Relaxed surfaces of Ca3Cd2O5HF (R-3m)

Miller indices refer to the conventional cell with roughly a = 3.4 Å, c = 92.2 Å. A slab's termination, or an adsorbate's site, needn't be the most stable one. Unless it was free, the lattice is the bulk crystal's, which may come from another functional.

A (0001) slab (6 Ca, 4 Cd, 2 F, 2 H and 10 O atoms), relaxed in r2SCAN+rVV10:
24
Lattice="3.3907 0 0 -1.6953 2.9364 0 0 0 43.0032" pbc="T T F"
F 0 0 7.356
Ca 0 1.958 8.386
O 1.695 0.979 9.716
Cd 0 0 11.062
O 0 1.958 12.407
Ca 1.695 0.979 13.729
O 0 0 15.051
Cd 0 1.958 16.395
O 1.695 0.979 17.743
Ca 0 0 19.072
O 0 1.958 20.284
H 0 1.958 21.247
H 1.695 0.979 21.756
O 1.695 0.979 22.72
Ca 0 0 23.932
O 0 1.958 25.26
Cd 1.695 0.979 26.608
O 0 0 27.953
Ca 0 1.958 29.274
O 1.695 0.979 30.596
Cd 0 0 31.941
O 0 1.958 33.287
Ca 1.695 0.979 34.617
F 0 0 35.647

A (0001) slab (12 Ca, 8 Cd, 4 F, 4 H and 20 O atoms), relaxed in r2SCAN+rVV10 with the first 26 atoms held:
48
Lattice="3.3907 0 0 -1.6953 2.9364 0 0 0 73.1989" pbc="T T F"
H 0 1.958 21.247
H 1.695 0.979 21.756
O 1.695 0.979 22.714
Ca 0 0 23.912
O 0 1.958 25.232
Cd 1.695 0.979 26.561
O 0 0 27.885
Ca 0 1.958 29.193
O 1.695 0.979 30.501
Cd 0 0 31.825
O 0 1.958 33.153
Ca 1.695 0.979 34.473
F 0 0 35.493
F 0 1.958 37.706
Ca 1.695 0.979 38.726
O 0 0 40.046
Cd 0 1.958 41.374
O 1.695 0.979 42.697
Ca 0 0 44.006
O 0 1.958 45.314
Cd 1.695 0.979 46.638
O 0 0 47.967
Ca 0 1.958 49.287
O 1.695 0.979 50.485
H 1.695 0.979 51.443
H 0 0 51.952
F 0 0 7.356
Ca 0 1.958 8.386
O 1.695 0.979 9.716
Cd 0 0 11.062
O 0 1.958 12.407
Ca 1.695 0.979 13.729
O 0 0 15.051
Cd 0 1.958 16.395
O 1.695 0.979 17.743
Ca 0 0 19.072
O 0 1.958 20.284
O 0 0 52.915
Ca 0 1.958 54.127
O 1.695 0.979 55.456
Cd 0 0 56.804
O 0 1.958 58.148
Ca 1.695 0.979 59.47
O 0 0 60.792
Cd 0 1.958 62.137
O 1.695 0.979 63.483
Ca 0 0 64.812
F 0 1.958 65.843
